Relaxed point defects in Zn3InGaO6 (R3m)

Each is one defect in a periodic cell, named by the atoms that it adds and removes. Nearby atoms may have rearranged, and its site needn't be the most stable one. Unless it was free, the lattice is the bulk crystal's, which may come from another functional.

In in place of one Zn atom (Ga9In10O54Zn26, charge +1), relaxed in r2SCAN:
99
Lattice="-4.932 -8.5425 0 4.932 -8.5425 0 1.644 -4.7458 13.7976" pbc="T T T"
Zn 1.635 -14.241 0.022
Zn -0.009 -11.394 0.003
Zn 3.283 -11.396 0.011
Zn -1.651 -8.55 0.023
Zn 4.922 -8.551 0.023
Zn 1.637 -8.547 0.011
Zn -0.003 -5.697 0.024
Zn 3.277 -5.689 0.016
Zn 1.646 -2.861 0.016
O -0.016 -15.186 0.616
O -1.643 -12.339 0.64
O 1.632 -12.336 0.616
O -3.295 -9.506 0.618
O -0.004 -9.503 0.619
O 3.279 -9.497 0.611
O -1.649 -6.647 0.612
O 1.647 -6.645 0.622
O 0.002 -3.793 0.623
O -0.008 -17.086 2.58
Ga 0 -15.189 2.57
O -1.648 -14.23 2.634
O 1.64 -14.238 2.579
Ga -1.646 -12.336 2.597
Ga 1.644 -12.342 2.569
O -3.286 -11.392 2.635
O -0.008 -11.39 2.636
O 3.283 -11.388 2.587
Ga -3.293 -9.485 2.572
Ga -0.006 -9.484 2.572
Ga 3.281 -9.492 2.57
O -1.65 -8.539 2.581
O 1.639 -8.542 2.587
Ga -1.649 -6.642 2.577
Ga 1.634 -6.644 2.574
O -0.008 -5.695 2.584
Ga -0.009 -3.798 2.574
O 0.022 -15.194 4.547
O 1.663 -12.349 4.548
O -3.288 -9.467 4.55
O 3.286 -9.487 4.549
O -1.642 -12.337 4.633
O -0.002 -9.467 4.55
O -1.645 -6.641 4.556
O 1.627 -6.647 4.551
O -0.015 -3.803 4.551
Zn -0.007 -17.084 5.141
Zn -1.639 -14.283 5.073
Zn 1.652 -14.236 5.15
Zn -3.325 -11.362 5.075
Zn 0.044 -11.363 5.073
Zn 3.289 -11.38 5.14
Zn 1.647 -8.539 5.142
Zn -0.007 -5.693 5.149
Zn -1.644 -8.532 5.151
O -0.005 -17.088 7.116
O -1.638 -14.321 7.088
O 1.646 -14.234 7.129
O 3.293 -11.375 7.116
O -3.36 -11.344 7.09
O 0.079 -11.349 7.088
O -1.639 -8.549 7.13
O 1.659 -8.546 7.116
O 0.01 -5.689 7.129
Zn 1.629 -17.979 7.741
Zn 0.043 -15.227 7.739
Zn 3.296 -15.187 7.727
In -1.641 -12.337 7.66
Zn 1.708 -12.35 7.743
Zn 4.877 -12.349 7.745
Zn 3.293 -9.488 7.732
Zn 0.025 -9.439 7.742
Zn 1.61 -6.686 7.744
O 1.65 -18.045 9.691
O -0.007 -15.175 9.689
O 3.292 -15.184 9.685
O -1.641 -12.336 9.719
O 1.636 -12.332 9.693
O 4.945 -12.333 9.695
O 0.001 -9.504 9.692
O 3.29 -9.49 9.688
O 1.656 -6.633 9.693
In 1.628 -19.92 10.818
In 0.003 -17.083 10.766
In 3.293 -17.081 10.77
In -1.641 -14.257 10.817
In 1.649 -14.237 10.769
In 4.936 -14.237 10.775
In 0.024 -11.377 10.82
In 3.292 -11.386 10.775
In 1.65 -8.54 10.773
O 1.646 -16.136 11.849
O 0.002 -13.286 11.862
O 3.292 -13.284 11.853
O -1.64 -10.441 11.861
O 1.663 -10.43 11.868
O 4.926 -10.427 11.865
O 0.007 -7.595 11.854
O 3.297 -7.606 11.865
O 1.654 -4.741 11.863

In in place of one Zn atom (Ga9In10O54Zn26, charge -1), loosely relaxed in r2SCAN:
99
Lattice="-4.932 -8.5425 0 4.932 -8.5425 0 1.644 -4.7458 13.7976" pbc="T T T"
Zn 1.634 -14.238 0.022
Zn -0.01 -11.394 0.007
Zn 3.28 -11.394 0.011
Zn -1.651 -8.549 0.02
Zn 1.636 -8.549 0.012
Zn 4.92 -8.549 0.02
Zn -0.008 -5.699 0.018
Zn 3.274 -5.694 0.015
Zn 1.639 -2.857 0.013
O -0.016 -15.185 0.616
O -1.649 -12.34 0.634
O 1.631 -12.334 0.62
O -3.296 -9.502 0.617
O -0.006 -9.501 0.62
O 3.277 -9.497 0.616
O -1.652 -6.646 0.614
O 1.639 -6.646 0.619
O -0.004 -3.796 0.62
O -0.008 -17.087 2.557
Ga 0 -15.19 2.568
O -1.647 -14.236 2.598
O 1.641 -14.239 2.557
Ga -1.646 -12.336 2.59
Ga 1.646 -12.34 2.57
O -3.291 -11.389 2.6
O -0.002 -11.388 2.605
O 3.285 -11.388 2.569
Ga -3.293 -9.485 2.57
Ga -0.004 -9.484 2.571
Ga 3.282 -9.493 2.575
O -1.649 -8.538 2.557
O 1.643 -8.543 2.568
Ga -1.648 -6.641 2.577
Ga 1.637 -6.646 2.572
O -0.006 -5.696 2.562
Ga -0.007 -3.799 2.573
O 0.021 -15.197 4.523
O 1.664 -12.351 4.526
O -3.288 -9.467 4.525
O -0.002 -9.464 4.526
O 3.288 -9.489 4.536
O -1.646 -6.642 4.537
O 1.627 -6.648 4.527
O -0.014 -3.806 4.529
O -1.639 -12.336 4.567
Zn -1.64 -14.27 5.098
Zn -3.314 -11.368 5.101
Zn 0.038 -11.365 5.098
Zn -0.004 -17.084 5.163
Zn 1.645 -14.236 5.164
Zn 3.29 -11.387 5.163
Zn -1.644 -8.537 5.165
Zn 1.645 -8.538 5.163
Zn -0.004 -5.694 5.166
O 0.009 -17.086 7.122
O -1.632 -14.358 7.074
O 1.658 -14.237 7.128
O 3.304 -11.38 7.121
O -3.382 -11.327 7.076
O 0.118 -11.329 7.074
O -1.633 -8.537 7.129
O 1.663 -8.543 7.12
O 0.008 -5.694 7.129
Zn 0.04 -15.216 7.747
Zn 3.299 -15.185 7.738
In -1.633 -12.337 7.675
Zn 1.701 -12.345 7.748
Zn 3.299 -9.488 7.731
Zn 0.027 -9.45 7.746
Zn 1.625 -6.673 7.749
Zn 1.645 -17.994 7.752
Zn 4.903 -12.348 7.754
O 1.645 -18.036 9.709
O -0.006 -15.181 9.706
O 3.286 -15.186 9.7
O 1.637 -12.335 9.707
O 4.937 -12.335 9.713
O -0.001 -9.495 9.705
O 3.289 -9.49 9.694
O 1.649 -6.638 9.709
O -1.645 -12.336 9.751
In 1.635 -19.922 10.815
In -0.001 -17.085 10.766
In 3.291 -17.085 10.776
In -1.644 -14.245 10.813
In 1.644 -14.236 10.774
In 4.932 -14.237 10.778
In 0.01 -11.378 10.813
In 3.287 -11.386 10.77
In 1.646 -8.543 10.769
O 1.642 -16.136 11.867
O 0.009 -13.291 11.878
O 3.287 -13.286 11.869
O -1.645 -10.428 11.882
O 1.655 -10.433 11.874
O 4.922 -10.431 11.874
O 0.002 -7.593 11.869
O 3.292 -7.602 11.872
O 1.637 -4.747 11.88
